Relaxed structures: P63/mmc Ru(10-11) on Pm-3m TbHg(100)

3 cells of Ru(10-11) on 3 of TbHg(100), with [2-1-1-3] along [011]; the film is strained by +4.8% and −0.8% in the plane and −1.1% along its normal. The learned potential PET-MAD placed the film on the substrate, for up to three pairs of terminations. DFT then relaxed up to 6 Å on each side of the interface, with the rest of the substrate held and the rest of the film rigid, and the same atoms of each slab alone.

The interface (Hg12Ru36Tb12), relaxed in r2SCAN+rVV10:
60
Lattice="3.6946 3.6946 0 -7.3893 3.6946 0 0 0 38.4" pbc="T T F"
Hg -1.849 1.84 6.597
Hg -5.544 5.535 6.597
Hg -1.849 5.535 6.597
Tb -3.696 3.689 8.248
Tb -0.001 3.689 8.248
Tb -3.696 7.384 8.248
Hg -1.845 1.853 10.128
Hg 1.849 1.853 10.128
Hg -1.845 5.548 10.128
Tb 0 0 11.974
Tb -3.695 3.695 11.974
Tb 0 3.695 11.974
Hg -1.847 1.847 13.822
Hg 1.847 1.847 13.822
Hg -1.847 5.542 13.822
Tb 0.015 0.025 15.644
Tb -3.702 3.692 15.643
Tb 0.018 3.713 15.673
Hg -1.819 1.901 17.441
Hg 1.888 1.914 17.389
Hg -1.873 5.505 17.385
Tb 0.074 0.099 19.317
Tb -3.741 3.632 19.328
Tb 0.057 3.761 19.48
Ru -2.473 2.412 21.433
Ru 2.371 3.661 21.548
Ru -3.768 5.031 21.531
Ru -1.193 4.804 21.736
Ru 0.083 2.294 21.805
Ru -6.025 3.599 21.817
Ru -4.093 3.119 23.419
Ru 0.764 4.356 23.429
Ru -5.365 5.58 23.482
Ru -0.27 0.582 23.814
Ru -1.516 3.06 23.776
Ru -2.713 5.516 23.804
Ru 0.403 2.558 25.475
Ru -5.747 3.784 25.488
Ru -0.822 5.014 25.478
Ru -1.912 1.229 25.82
Ru -3.136 3.686 25.822
Ru -4.363 6.164 25.826
Ru 0.019 0.755 27.489
Ru -1.212 3.218 27.489
Ru -2.444 5.681 27.489
Ru -3.532 1.892 27.83
Ru 1.394 3.123 27.83
Ru -4.764 4.355 27.83
Ru -1.616 1.417 29.552
Ru -2.848 3.88 29.552
Ru -4.079 6.343 29.552
Ru 0.995 1.309 29.871
Ru -0.237 3.772 29.871
Ru -1.468 6.235 29.871
Ru -3.174 2.144 31.503
Ru 1.752 3.375 31.503
Ru -4.406 4.607 31.503
Ru -0.606 1.987 31.791
Ru -1.838 4.451 31.791
Ru -3.069 6.914 31.791

The strained slab of P63/mmc Ru(10-11) alone (Ru36), relaxed in r2SCAN+rVV10:
36
Lattice="3.6946 3.6946 0 -7.3893 3.6946 0 0 0 24" pbc="T T F"
Ru -2.481 2.519 6.875
Ru 2.445 3.751 6.875
Ru -3.713 4.982 6.875
Ru 0.096 2.35 7.156
Ru -6.062 3.581 7.156
Ru -1.136 4.813 7.156
Ru -4.089 3.196 8.783
Ru 0.837 4.427 8.783
Ru -5.321 5.659 8.783
Ru -0.25 0.615 9.102
Ru -1.482 3.078 9.102
Ru -2.713 5.541 9.102
Ru 0.439 2.597 10.827
Ru -5.719 3.829 10.827
Ru -0.792 5.06 10.828
Ru -1.875 1.269 11.17
Ru -3.106 3.732 11.17
Ru -4.338 6.195 11.17
Ru 0.052 0.804 12.827
Ru -1.18 3.268 12.827
Ru -2.412 5.731 12.827
Ru -3.5 1.942 13.168
Ru 1.426 3.173 13.168
Ru -4.732 4.405 13.168
Ru -1.584 1.466 14.89
Ru -2.816 3.929 14.89
Ru -4.047 6.393 14.89
Ru 1.027 1.358 15.209
Ru -5.131 2.59 15.209
Ru -0.205 3.821 15.209
Ru -3.142 2.193 16.841
Ru 1.784 3.425 16.841
Ru -4.374 4.657 16.841
Ru -0.574 2.037 17.129
Ru -1.806 4.5 17.129
Ru -3.037 6.963 17.129

The interface (Hg12Ru36Tb12), relaxed in r2SCAN+rVV10:
60
Lattice="3.6946 3.6946 0 -7.3893 3.6946 0 0 0 38.4" pbc="T T F"
Tb -3.693 3.691 6.798
Tb 0.001 3.691 6.798
Tb -3.693 7.385 6.798
Hg -1.847 1.851 8.46
Hg 1.847 1.851 8.46
Hg -1.847 5.545 8.46
Tb -3.694 3.691 10.437
Tb 0.001 3.691 10.437
Tb -3.694 7.386 10.437
Hg -1.847 1.847 12.244
Hg 1.847 1.847 12.244
Hg -1.847 5.542 12.244
Tb 0 0 14.091
Tb -3.695 3.695 14.091
Tb 0 3.695 14.091
Hg -1.913 1.766 15.918
Hg -5.514 5.551 15.862
Hg -1.825 5.603 15.899
Tb -0.093 3.525 17.719
Tb -3.651 3.839 17.815
Tb 0.055 0.067 17.968
Hg -1.596 5.544 19.157
Hg 1.867 2.031 19.349
Hg -2.191 1.704 19.374
Ru -0.343 1.144 21.274
Ru -1.656 3.661 21.265
Ru -2.964 6.06 21.336
Ru -3.988 2.244 21.588
Ru 0.959 3.476 21.573
Ru -5.192 4.661 21.704
Ru -2.004 1.822 23.216
Ru 2.899 3.079 23.252
Ru -3.231 4.243 23.251
Ru 0.605 1.742 23.58
Ru -5.565 2.927 23.58
Ru -0.618 4.19 23.556
Ru -3.643 2.442 25.276
Ru 1.28 3.695 25.276
Ru -4.886 4.914 25.28
Ru -1.033 2.37 25.62
Ru -2.274 4.813 25.626
Ru -3.498 7.287 25.629
Ru 0.893 1.891 27.283
Ru -5.265 3.123 27.283
Ru -0.339 4.354 27.283
Ru -2.659 3.028 27.624
Ru 2.267 4.26 27.624
Ru -3.89 5.492 27.624
Ru -0.743 2.553 29.346
Ru -6.9 3.785 29.346
Ru -1.974 5.016 29.346
Ru 1.868 2.445 29.665
Ru -4.289 3.677 29.665
Ru 0.637 4.908 29.665
Ru -1.069 0.817 31.297
Ru -2.301 3.28 31.297
Ru -3.532 5.743 31.297
Ru 0.267 3.124 31.585
Ru -5.89 4.356 31.585
Ru -0.964 5.587 31.585
